Relaxed structures from a DFT study of an O vacancy near the interface of amorphous HfO2 on amorphous InGaZnO4

They can include metastable forms and reference structures, such as a clean host or a free molecule. Learned potentials proposed many of the starting structures, and made any amorphous part.

A periodic cell (Ga20Hf40In20O159Zn20, charge +2), relaxed in r2SCAN:
259
Lattice="11 0 0 0 11 0 0 0 26.3517" pbc="T T T"
O 7.891 1.032 0.009
O 6.108 8.396 0.068
In 1.749 9.338 0.246
O 5.205 0.083 0.452
O 4.431 5.72 0.459
Ga 0.913 4.37 0.728
O 3.475 8.293 0.683
In 9.491 2.215 0.881
O 10.411 5.631 0.92
Zn 5.268 2.026 0.993
O 0.242 8.007 1.121
O 7.647 9.798 1.523
Zn 7.035 7.571 1.608
O 7.223 5.481 1.716
In 4.855 9.607 1.844
In 1.919 1.082 1.94
In 9.729 9.629 1.86
O 0.78 10.337 1.851
O 0.85 2.91 2.023
O 1.887 5.424 1.974
Zn 7.295 0.612 2.073
O 3.715 2.183 2.202
In 3.674 6.636 2.225
O 6.694 2.46 2.308
Ga 9.029 5.555 2.28
O 8.845 7.514 2.305
Ga 0.684 6.808 2.475
O 9.286 0.877 2.618
O 9.268 3.695 2.655
O 5.403 7.794 2.772
Zn 2.968 3.803 2.89
Zn 6.199 4.233 2.852
O 3.227 10.486 2.855
O 2.011 7.867 3.15
O 5.879 10.906 3.409
O 4.539 4.921 3.458
Ga 1.626 9.654 3.586
Zn 4.262 0.979 3.73
O 10.497 5.977 3.659
Zn 8.173 2.503 3.848
In 0.145 3.894 3.808
O 10.392 9.355 3.932
O 1.25 0.685 4.093
O 7.72 6.047 4.503
In 9.177 7.67 4.519
In 10.222 0.443 4.593
O 2.04 4.058 4.594
In 5.851 7.236 4.735
Ga 6.871 10.436 4.858
O 6.797 3.314 5.029
O 3.742 6.895 4.956
O 7.337 8.71 4.994
O 8.202 0.74 5.224
O 10.214 2.685 5.193
O 3.774 1.787 5.401
O 2.113 9.516 5.447
In 3.704 4.867 5.531
Ga 7.31 4.867 5.853
In 2.05 0.69 6.078
Zn 5.463 2.22 6.068
Ga 3.059 8.093 6.123
O 5.691 5.66 6.314
O 6.029 0.158 6.351
O 9.96 7.603 6.474
O 10.994 10.814 6.5
O 4.792 8.573 6.742
Zn 0.436 8.881 6.74
Ga 10.636 3.13 6.933
Ga 7.775 1.047 7.086
O 0.128 4.843 7.348
O 8.393 4.947 7.343
O 1.868 7.532 7.393
Ga 4.925 10.237 7.508
O 1.009 1.992 7.603
O 3.324 4.534 7.564
Ga 9.808 6.16 7.555
O 6.476 2.302 7.73
Zn 5.647 7.061 7.689
O 3.206 10.887 7.744
O 9.216 2.228 7.769
Zn 1.779 5.698 8.002
O 8.505 10.689 8.102
In 10.439 0.482 8.45
O 7.276 7.315 8.659
In 7.773 3.572 8.889
O 0.663 9.662 8.85
Zn 2.172 2.398 9.017
O 5.806 10.498 9.086
Ga 4.29 4.643 9.197
O 4.583 6.559 9.224
In 7.622 9.232 9.231
O 10.395 6.717 9.283
Ga 2.431 10.142 9.262
Zn 5.556 1.491 9.474
O 3.973 2.791 9.599
O 6.113 4.543 9.989
O 2.457 5.567 9.997
Ga 10.974 8.377 10
O 3.672 9.038 10.031
O 2.116 0.598 10.317
O 7.24 2.1 10.337
O 9.281 4.034 10.252
O 10.128 1.019 10.491
In 6.364 6.642 10.549
Ga 3.241 7.26 10.504
O 9.357 9.082 10.525
Ga 9.688 5.75 10.714
O 1.356 3.008 10.753
O 1.438 7.955 11.07
O 6.54 8.818 11.069
Ga 5.003 9.925 11.102
O 5.032 0.771 11.308
In 8.244 0.697 11.432
Ga 1.792 4.66 11.46
O 8.232 6.458 11.475
Zn 0.725 0.321 11.633
In 3.353 1.938 11.593
In 10.437 2.915 11.561
Zn 6.643 3.299 11.844
O 0.02 5.166 11.893
O 4.564 6.769 11.868
O 3.357 4.004 12.2
In 8.609 8.352 12.409
O 0.189 9.858 12.65
O 4.342 9.523 12.813
Ga 4.414 5.285 12.927
Ga 1.044 8.259 12.943
O 7.54 1.977 12.998
O 8.147 10.391 12.967
O 10.612 1.538 13.114
O 2.438 1.011 13.238
O 5.984 4.383 13.263
O 10.403 7.398 13.331
O 2.081 6.608 13.37
Zn 5.565 8.385 13.634
O 0.993 3.8 13.712
O 7.266 7.727 13.82
Zn 9.984 10.686 13.879
Hf 0.313 5.653 14.044
Zn 3.221 10.364 14.068
Hf 1.198 2.012 14.502
Hf 7.159 0.933 14.657
O 1.88 8.799 14.654
O 4.125 5.458 14.79
O 9.597 5.412 15.068
Zn 8.079 6.715 15.129
O 5.436 2.183 15.163
Hf 3.007 7.146 15.253
Hf 5.574 4.18 15.394
O 4.749 8.146 15.424
O 8.67 10.787 15.407
O 0.374 0.166 15.504
O 5.814 10.736 15.722
O 8.202 2.294 15.77
O 1.356 5.926 15.828
O 2.64 2.514 15.897
O 10.879 2.628 16.038
O 7.195 5.141 15.976
O 3.057 10.731 15.979
Hf 9.097 4.014 16.395
Hf 9.743 0.992 16.568
Hf 4.36 1.151 16.589
Hf 1.322 9.697 16.612
O 7.634 7.779 16.775
Hf 5.962 9.04 16.934
O 2.473 7.867 17.15
O 10.727 8.113 17.112
O 5.202 4.186 17.367
Hf 1.63 3.249 17.542
O 10.858 4.487 17.532
Hf 0.811 6.515 17.733
O 10.102 10.527 17.927
O 5.78 1.441 18.014
O 5.206 7.438 18.034
O 8.333 4.563 18.122
Hf 6.715 5.957 18.166
Hf 8.967 8.631 18.198
O 3.319 2.145 18.295
O 9.287 2.07 18.271
O 7.376 9.929 18.281
O 1.966 10.288 18.344
O 4.779 10.021 18.392
O 2.132 5.015 18.603
O 0.82 2.016 18.846
Hf 3.549 8.453 19.03
Hf 5.117 3.145 19.172
O 8.084 7.061 19.207
Hf 9.923 3.858 19.382
O 10.637 5.978 19.427
O 1.641 7.604 19.566
Hf 6.246 0.21 19.668
Hf 9.828 0.607 19.661
Hf 2.512 0.756 19.744
O 5.85 5.135 19.742
O 10.003 8.647 19.982
O 6.779 2.39 20.15
O 4.501 1.218 20.366
Hf 1.481 5.67 20.52
O 8.695 4.749 20.643
O 2.965 9.838 20.568
O 8.187 10.981 20.59
O 0.511 0.104 20.669
O 4.249 7.527 20.661
O 9.666 2.264 20.845
O 4.064 3.808 20.81
O 0.491 4.003 20.841
Hf 9.289 6.693 20.966
Hf 0.746 9.04 21.071
O 2.246 1.93 21.423
O 5.989 9.943 21.399
Hf 4.71 5.666 21.642
Hf 7.497 3.479 21.692
O 0.247 6.967 21.786
O 7.87 7.831 21.816
Hf 0.387 2.235 21.97
O 2.611 5.928 22.102
Hf 4.107 2.297 22.341
O 6.565 5.18 22.302
Hf 4.179 9.186 22.273
Hf 7.902 9.773 22.317
O 10.12 9.514 22.515
O 2.096 8.671 22.586
O 4.026 0.173 22.828
O 6.143 2.367 22.841
O 9.028 5.776 22.926
O 5.119 7.386 23.093
O 4.2 4.257 23.239
O 8.65 2.986 23.282
O 0.631 0.803 23.482
Hf 1.549 6.981 23.545
O 0.399 3.397 23.576
Hf 7.274 6.743 23.568
O 8.542 0.14 23.885
O 7.317 8.787 24.063
O 3.251 2.075 24.278
Hf 9.692 4.44 24.388
Hf 10.38 10.422 24.362
O 6.129 0.293 24.544
O 3.955 9.241 24.508
Hf 7.262 2.026 24.598
O 0.115 6.018 24.661
O 2.979 6.327 24.75
Hf 4.13 0.222 24.868
O 5.912 5.83 24.881
O 0.632 8.624 24.884
Hf 1.216 2.043 25.059
Hf 4.046 4.356 25.211
O 8.482 6.332 25.321
Hf 4.608 7.415 25.351
O 5.585 3.016 25.686
O 8.266 3.593 25.682
Hf 7.277 10.027 25.771
O 10.775 0.798 25.912
Hf 10.16 7.288 25.905
O 9.308 9.267 25.881
O 10.769 3.356 25.964
O 2.298 3.68 26.019
O 2.395 0.399 26.125
Zn 6.967 4.947 26.247

A periodic cell (Ga20Hf40In20O159Zn20), relaxed in r2SCAN:
259
Lattice="11 0 0 0 11 0 0 0 26.3517" pbc="T T T"
O 7.901 1.03 0.013
O 6.106 8.382 0.069
In 1.755 9.319 0.236
O 5.208 0.069 0.445
O 4.416 5.712 0.449
Ga 0.9 4.351 0.72
O 3.475 8.273 0.677
In 9.515 2.189 0.889
O 10.399 5.607 0.896
Zn 5.276 2.015 0.996
O 0.238 7.98 1.108
O 7.64 9.786 1.516
Zn 7.019 7.521 1.6
O 7.21 5.436 1.719
In 4.865 9.58 1.834
O 0.771 10.31 1.829
In 1.905 1.054 1.931
In 9.718 9.598 1.854
O 0.809 2.87 1.996
O 1.878 5.393 1.963
Zn 7.305 0.598 2.081
O 3.7 2.15 2.183
In 3.678 6.604 2.249
O 6.696 2.431 2.311
Ga 9.022 5.524 2.255
O 8.832 7.48 2.285
Ga 0.677 6.779 2.458
O 9.302 0.833 2.606
O 9.257 3.664 2.65
O 5.408 7.768 2.776
O 3.221 10.454 2.828
Zn 2.968 3.769 2.877
Zn 6.231 4.197 2.936
O 2.001 7.843 3.118
O 4.527 4.866 3.439
O 5.868 10.879 3.389
O 10.487 5.944 3.636
Ga 1.62 9.626 3.57
Zn 4.249 0.943 3.722
In 0.132 3.86 3.805
Zn 8.181 2.475 3.883
O 10.381 9.308 3.908
O 1.244 0.64 4.082
O 7.712 6.019 4.534
In 9.172 7.626 4.522
In 10.212 0.393 4.588
O 2.026 4.029 4.565
In 5.848 7.237 4.765
Ga 6.857 10.42 4.848
O 3.728 6.847 4.876
O 6.761 3.325 4.99
O 7.349 8.701 4.954
O 8.18 0.736 5.198
O 10.2 2.637 5.18
O 3.754 1.748 5.383
O 2.106 9.455 5.412
In 3.69 4.835 5.524
Ga 7.286 4.839 5.893
In 2.048 0.621 6.086
Zn 5.424 2.199 6.091
Ga 3.041 8.021 6.072
O 5.979 0.124 6.317
O 5.666 5.65 6.299
O 9.948 7.519 6.473
O 10.985 10.728 6.46
O 4.794 8.494 6.666
Zn 0.438 8.783 6.759
Ga 10.646 3.042 6.938
Ga 7.749 1.019 7.083
O 0.101 4.763 7.349
O 1.866 7.399 7.316
O 8.353 4.899 7.391
O 3.327 4.484 7.53
Ga 4.896 10.156 7.467
O 1.022 1.914 7.569
Ga 9.79 6.088 7.579
O 6.492 2.3 7.687
Zn 5.56 6.992 7.729
O 3.156 10.717 7.708
O 9.211 2.169 7.763
Zn 1.764 5.59 8.038
O 8.457 10.58 7.981
In 10.405 0.335 8.397
O 7.18 7.315 8.681
O 0.641 9.488 8.773
In 7.832 3.492 8.963
O 5.765 10.438 9.035
Zn 2.058 2.213 9.13
Ga 4.201 4.54 9.236
O 4.506 6.454 9.236
O 10.297 6.597 9.318
In 7.575 9.23 9.258
Ga 2.393 9.991 9.277
Zn 5.497 1.389 9.457
O 3.946 2.677 9.534
O 6.067 4.488 10.001
O 2.379 5.397 10.015
Ga 10.918 8.267 9.993
O 3.678 8.913 10.021
O 2.16 0.465 10.281
O 10.134 0.884 10.329
O 7.155 1.978 10.28
Ga 3.16 7.133 10.518
O 9.339 9.055 10.506
In 6.327 6.602 10.562
O 8.979 3.933 10.67
Ga 9.624 5.622 10.818
O 1.356 2.72 10.908
O 1.419 7.957 11.04
O 6.508 8.803 11.11
Ga 4.928 9.845 11.145
O 5.012 0.677 11.328
In 8.432 0.847 11.4
Ga 1.613 4.408 11.516
O 8.198 6.519 11.504
Zn 0.62 0.777 11.562
In 3.369 1.883 11.576
Zn 6.615 3.365 11.677
O 0.116 5.439 11.886
O 4.522 6.741 11.86
O 3.371 3.975 12.1
In 8.545 8.435 12.385
O 0.406 10.095 12.616
Ga 4.362 5.245 12.892
Ga 1.054 8.41 12.906
O 4.259 9.449 12.855
O 7.624 2.111 12.961
O 8.182 10.533 12.959
In 9.334 3.504 13.118
O 10.565 1.641 13.239
O 5.971 4.376 13.189
O 2.557 1.105 13.342
O 2.053 6.776 13.433
O 10.388 7.597 13.362
O 1.17 3.972 13.674
Zn 5.564 8.41 13.68
O 7.305 7.883 13.912
Zn 10.106 10.725 13.851
Hf 0.298 5.802 14.011
Zn 3.184 10.406 14.091
Hf 1.242 2.153 14.421
Hf 7.269 0.913 14.626
O 1.877 8.882 14.742
O 4.19 5.516 14.758
O 5.54 2.235 15.133
Zn 8.237 6.888 15.159
Hf 5.686 4.239 15.294
Hf 3.027 7.189 15.258
O 8.792 10.814 15.404
O 9.893 5.899 15.54
O 4.778 8.197 15.479
O 0.497 0.271 15.573
O 8.318 2.328 15.702
O 7.361 5.154 15.733
O 5.924 10.789 15.718
O 1.49 5.886 15.831
O 2.705 2.564 15.896
O 10.961 2.74 16.01
O 3.177 10.758 16.04
Hf 9.192 4.161 16.298
Hf 4.407 1.245 16.537
Hf 9.839 1.075 16.552
Hf 1.353 9.752 16.625
O 7.623 7.812 16.822
Hf 5.979 9.092 16.95
O 10.782 8.211 17.131
O 2.486 7.875 17.175
O 5.394 4.292 17.334
Hf 1.682 3.293 17.515
O 10.908 4.478 17.585
Hf 0.787 6.524 17.635
O 10.147 10.578 17.92
O 5.808 1.479 18.01
O 8.35 4.603 18.03
O 5.216 7.477 18.052
Hf 6.718 6.013 18.162
Hf 9.004 8.682 18.194
O 9.323 2.083 18.282
O 3.395 2.24 18.29
O 7.432 9.991 18.29
O 2.058 10.28 18.378
O 4.846 10.033 18.464
O 2.158 5.093 18.595
O 0.907 1.989 18.781
Hf 3.542 8.495 19.024
Hf 5.177 3.204 19.134
O 8.108 7.108 19.212
Hf 9.899 3.877 19.342
O 10.626 6.038 19.395
O 1.633 7.676 19.596
Hf 6.256 0.235 19.665
Hf 9.825 0.604 19.661
Hf 2.544 0.799 19.715
O 5.852 5.222 19.743
O 9.998 8.729 19.991
O 6.808 2.451 20.146
O 4.529 1.24 20.368
Hf 1.46 5.72 20.464
O 8.181 0.024 20.624
O 8.67 4.782 20.595
O 2.97 9.875 20.602
O 0.525 0.144 20.665
O 4.242 7.564 20.673
O 9.683 2.287 20.828
O 4.131 3.818 20.797
O 0.49 4.026 20.784
Hf 9.288 6.718 20.943
Hf 0.782 9.072 21.052
O 2.268 1.968 21.41
O 5.998 9.955 21.415
Hf 4.706 5.692 21.623
Hf 7.523 3.511 21.7
O 0.231 7.001 21.778
O 7.879 7.84 21.828
Hf 0.404 2.268 21.941
O 2.597 5.928 22.063
Hf 4.132 2.312 22.324
O 6.558 5.191 22.301
Hf 4.189 9.2 22.266
Hf 7.909 9.785 22.32
O 10.11 9.54 22.523
O 2.099 8.68 22.596
O 4.032 0.192 22.83
O 6.167 2.385 22.845
O 9.015 5.745 22.901
O 5.122 7.387 23.095
O 4.195 4.268 23.225
O 8.684 2.971 23.273
O 0.627 0.821 23.465
Hf 1.547 6.977 23.512
O 0.417 3.418 23.557
Hf 7.273 6.742 23.568
O 8.54 0.156 23.899
O 7.315 8.792 24.068
O 3.27 2.096 24.282
Hf 9.688 4.447 24.383
Hf 10.388 10.429 24.355
O 6.132 0.303 24.545
O 3.967 9.246 24.508
Hf 7.297 2.011 24.584
O 0.114 6.025 24.643
O 2.975 6.323 24.727
Hf 4.133 0.228 24.864
O 5.914 5.828 24.884
O 0.627 8.63 24.876
Hf 1.218 2.047 25.039
Hf 4.032 4.346 25.195
O 8.488 6.331 25.299
Hf 4.602 7.405 25.346
O 5.591 3.037 25.705
O 8.259 3.596 25.661
Hf 7.271 10.025 25.774
O 10.786 0.8 25.906
O 10.761 3.345 25.941
Hf 10.157 7.288 25.887
O 9.307 9.268 25.877
O 2.287 3.679 26.011
O 2.393 0.391 26.107
Zn 6.896 4.871 26.264

A periodic cell (Ga20Hf40In20O159Zn20, charge +1, net moment 1 μB), relaxed in r2SCAN:
259
Lattice="11 0 0 0 11 0 0 0 26.3517" pbc="T T T"
O 7.897 1.031 0
O 6.115 8.389 0.061
In 1.755 9.331 0.25
O 5.203 0.08 0.444
O 4.431 5.719 0.454
Ga 0.907 4.369 0.728
O 3.483 8.289 0.681
In 9.487 2.221 0.89
O 10.396 5.618 0.906
Zn 5.271 2.026 0.999
O 0.255 7.992 1.116
O 7.64 9.804 1.518
Zn 7.034 7.569 1.614
O 7.22 5.479 1.725
In 4.858 9.61 1.846
O 0.778 10.332 1.839
In 1.911 1.081 1.943
In 9.727 9.633 1.858
O 0.839 2.908 2.016
O 1.885 5.426 1.964
Zn 7.302 0.616 2.082
O 3.71 2.181 2.192
In 3.682 6.629 2.236
O 6.709 2.462 2.291
Ga 9.028 5.557 2.281
O 8.853 7.521 2.282
Ga 0.694 6.81 2.481
O 9.297 0.863 2.604
O 9.267 3.694 2.656
O 5.406 7.799 2.773
O 3.223 10.485 2.845
Zn 2.971 3.798 2.894
Zn 6.215 4.226 2.894
O 2.019 7.872 3.146
O 4.534 4.919 3.446
O 5.873 10.912 3.4
Ga 1.623 9.656 3.588
Zn 4.253 0.976 3.73
O 10.495 5.981 3.65
In 0.144 3.895 3.812
Zn 8.184 2.507 3.867
O 10.401 9.354 3.923
O 1.246 0.683 4.083
O 7.72 6.064 4.489
In 9.182 7.676 4.518
In 10.219 0.439 4.596
O 2.038 4.07 4.587
In 5.849 7.265 4.75
O 3.738 6.894 4.947
Ga 6.867 10.452 4.853
O 6.776 3.347 4.993
O 7.348 8.73 4.976
O 8.193 0.766 5.206
O 10.206 2.683 5.191
O 3.761 1.795 5.388
O 2.117 9.519 5.443
In 3.712 4.865 5.533
Ga 7.311 4.886 5.842
In 2.045 0.696 6.08
Zn 5.446 2.243 6.064
Ga 3.059 8.093 6.12
O 6.018 0.172 6.339
O 5.697 5.682 6.313
O 9.965 7.608 6.471
O 10.995 10.814 6.495
O 4.8 8.576 6.725
Zn 0.439 8.884 6.752
Ga 10.628 3.135 6.937
Ga 7.767 1.059 7.082
O 0.131 4.849 7.334
O 8.396 4.957 7.327
O 1.873 7.537 7.396
Ga 4.926 10.241 7.501
O 1.001 1.995 7.605
O 3.326 4.54 7.567
Ga 9.812 6.165 7.554
O 6.468 2.319 7.713
Zn 5.645 7.069 7.703
O 3.204 10.886 7.741
O 9.205 2.234 7.77
Zn 1.779 5.699 8.003
O 8.501 10.677 8.06
In 10.424 0.482 8.446
O 7.276 7.326 8.672
In 7.753 3.599 8.878
O 0.662 9.663 8.856
Zn 2.155 2.392 9.033
O 5.802 10.505 9.082
Ga 4.279 4.647 9.207
O 4.572 6.572 9.234
In 7.628 9.248 9.244
O 10.403 6.715 9.284
Ga 2.432 10.142 9.26
Zn 5.544 1.498 9.465
O 3.961 2.787 9.607
O 6.096 4.56 9.998
O 2.451 5.559 10.007
Ga 10.979 8.372 10.005
O 3.669 9.04 10.039
O 9.281 4.051 10.226
O 2.126 0.593 10.331
O 7.217 2.135 10.329
O 10.088 1 10.496
Ga 3.236 7.259 10.514
O 9.364 9.073 10.546
In 6.364 6.65 10.557
Ga 9.688 5.757 10.719
O 1.323 2.988 10.767
O 1.44 7.952 11.084
O 6.537 8.821 11.087
Ga 4.996 9.925 11.107
O 5.057 0.767 11.32
In 8.153 0.653 11.396
In 10.381 2.892 11.543
Ga 1.773 4.636 11.457
O 8.232 6.457 11.493
Zn 0.691 0.322 11.596
In 3.367 1.928 11.601
Zn 6.645 3.309 11.847
O 0.012 5.166 11.911
O 4.562 6.776 11.889
O 3.352 4.003 12.194
In 8.607 8.355 12.424
O 0.227 9.883 12.675
O 4.327 9.516 12.818
Ga 4.404 5.28 12.929
O 7.547 1.974 12.99
Ga 1.053 8.272 12.954
O 8.149 10.399 12.997
O 10.646 1.552 13.127
O 2.492 1.036 13.281
O 5.98 4.385 13.273
O 2.085 6.63 13.394
O 10.409 7.419 13.352
Zn 5.548 8.356 13.611
O 1.036 3.827 13.74
O 7.26 7.729 13.833
Zn 9.988 10.715 13.863
Hf 0.32 5.666 14.046
Zn 3.23 10.37 14.081
Hf 1.215 2.03 14.494
Hf 7.181 0.925 14.65
O 1.886 8.806 14.682
O 4.122 5.454 14.799
O 9.606 5.418 15.077
Zn 8.085 6.714 15.129
O 5.456 2.185 15.166
Hf 3.012 7.146 15.265
Hf 5.58 4.181 15.391
O 4.757 8.145 15.427
O 8.693 10.79 15.419
O 0.399 0.178 15.525
O 5.829 10.741 15.728
O 8.227 2.295 15.763
O 1.36 5.93 15.841
O 2.66 2.517 15.914
O 10.9 2.639 16.05
O 7.201 5.14 15.979
O 3.08 10.727 16.001
Hf 9.109 4.016 16.396
Hf 9.765 0.996 16.572
Hf 4.37 1.161 16.587
Hf 1.333 9.702 16.614
O 7.639 7.78 16.779
Hf 5.968 9.041 16.93
O 10.733 8.116 17.12
O 2.483 7.862 17.166
O 5.214 4.188 17.373
Hf 1.636 3.248 17.544
O 10.864 4.49 17.543
Hf 0.817 6.519 17.739
O 10.107 10.529 17.936
O 5.786 1.442 18.02
O 5.211 7.438 18.036
O 8.337 4.562 18.123
Hf 6.718 5.956 18.165
Hf 8.972 8.633 18.2
O 3.327 2.149 18.306
O 9.294 2.073 18.276
O 7.383 9.93 18.284
O 4.793 10.017 18.404
O 1.979 10.279 18.356
O 2.138 5.018 18.611
O 0.828 2.008 18.847
Hf 3.553 8.457 19.033
Hf 5.123 3.147 19.175
O 8.089 7.061 19.208
Hf 9.924 3.86 19.384
O 10.64 5.98 19.434
O 1.644 7.607 19.577
Hf 6.25 0.207 19.669
Hf 9.833 0.608 19.665
Hf 2.518 0.756 19.746
O 5.852 5.139 19.745
O 10.005 8.646 19.987
O 6.786 2.393 20.153
O 4.508 1.217 20.371
Hf 1.484 5.671 20.523
O 8.695 4.75 20.644
O 2.973 9.84 20.576
O 8.191 10.982 20.592
O 0.515 0.104 20.672
O 4.253 7.527 20.664
O 4.068 3.808 20.813
O 0.496 4.002 20.84
O 9.668 2.266 20.851
Hf 9.291 6.694 20.969
Hf 0.751 9.039 21.073
O 2.25 1.93 21.424
O 5.993 9.942 21.403
Hf 4.713 5.667 21.644
Hf 7.502 3.478 21.696
O 0.248 6.967 21.791
O 7.871 7.83 21.816
Hf 0.391 2.236 21.973
O 2.613 5.93 22.104
Hf 4.111 2.296 22.343
O 6.567 5.178 22.304
Hf 4.184 9.186 22.276
Hf 7.908 9.772 22.319
O 10.124 9.51 22.515
O 2.099 8.671 22.59
O 4.029 0.173 22.829
O 6.145 2.368 22.84
O 9.03 5.773 22.924
O 5.123 7.384 23.094
O 4.202 4.257 23.241
O 8.651 2.986 23.29
O 0.634 0.801 23.48
Hf 1.547 6.983 23.549
O 0.4 3.398 23.575
Hf 7.276 6.742 23.571
O 8.547 0.135 23.881
O 7.321 8.786 24.062
O 3.252 2.075 24.276
Hf 9.688 4.443 24.398
Hf 10.383 10.421 24.366
O 6.131 0.293 24.54
O 3.961 9.239 24.506
Hf 7.259 2.029 24.604
O 0.114 6.019 24.663
O 2.979 6.327 24.748
Hf 4.13 0.221 24.87
O 5.915 5.826 24.881
O 0.633 8.622 24.884
Hf 1.215 2.04 25.061
Hf 4.043 4.355 25.213
O 8.481 6.329 25.316
Hf 4.611 7.412 25.355
O 5.581 3.012 25.683
O 8.26 3.598 25.687
Hf 7.276 10.028 25.772
O 10.775 0.794 25.907
Hf 10.158 7.286 25.912
O 9.309 9.266 25.882
O 10.766 3.349 25.959
O 2.292 3.681 26.014
O 2.394 0.397 26.118
Zn 6.957 4.946 26.261
